Relaxed surfaces of La2PdGe (P21/m)

Miller indices refer to the conventional cell with roughly a = 6.1 Å, b = 4.5 Å, c = 8.4 Å, beta = 111.0°. A slab's termination, or an adsorbate's site, needn't be the most stable one. Unless it was free, the lattice is the bulk crystal's, which may come from another functional.

A (100) slab (6 Ge, 12 La and 6 Pd atoms), relaxed in r2SCAN:
24
Lattice="4.4939 0 0 0 8.3756 0 0 0 30.2709" pbc="T T F"
La 1.123 7.147 7.838
La 1.123 3.16 7.891
Ge 3.37 0.975 8.402
Pd 3.37 5.168 8.736
Pd 1.123 0.959 10.072
Ge 1.123 5.165 10.332
La 3.37 7.363 10.91
La 3.37 2.97 10.989
La 1.123 0.982 13.611
La 1.123 5.364 13.568
Ge 3.37 3.186 14.151
Pd 3.37 7.377 14.306
Pd 1.123 3.142 15.965
Ge 1.123 7.334 16.12
La 3.37 1.162 16.66
La 3.37 5.155 16.703
La 1.123 7.549 19.282
La 1.123 3.156 19.361
Ge 3.37 5.354 19.939
Pd 3.37 1.185 20.199
Pd 1.123 5.351 21.535
Ge 1.123 1.169 21.869
La 3.37 3.372 22.433
La 3.37 7.359 22.38

A (20-1) slab (8 Ge, 16 La and 8 Pd atoms), relaxed in r2SCAN:
32
Lattice="4.4939 0 0 0 15.6948 0 0 0 27.876" pbc="T T F"
La 1.123 0.587 8.109
Pd 3.37 14.274 8.535
Ge 3.37 2.426 9.256
La 3.37 11.398 9.264
La 1.123 4.652 9.426
Ge 1.123 13.431 9.584
La 1.123 8.279 10.827
Pd 1.123 1.777 10.871
Pd 3.37 6.116 10.963
La 3.37 15.371 11.083
Ge 3.37 10.182 12.045
La 3.37 3.327 12.316
Ge 1.123 5.554 12.483
La 1.123 12.395 12.574
La 3.37 7.394 13.744
Pd 1.123 9.492 13.708
La 1.123 0.402 14.132
Pd 3.37 13.999 14.168
La 3.37 11.095 15.302
Ge 3.37 2.241 15.393
La 1.123 4.469 15.56
Ge 1.123 13.308 15.831
La 1.123 8.12 16.793
Pd 1.123 1.679 16.913
Pd 3.37 6.019 17.005
La 3.37 15.211 17.049
Ge 3.37 10.059 18.292
La 3.37 3.143 18.451
Ge 1.123 5.369 18.62
La 1.123 12.093 18.612
Pd 1.123 9.216 19.341
La 3.37 7.208 19.767
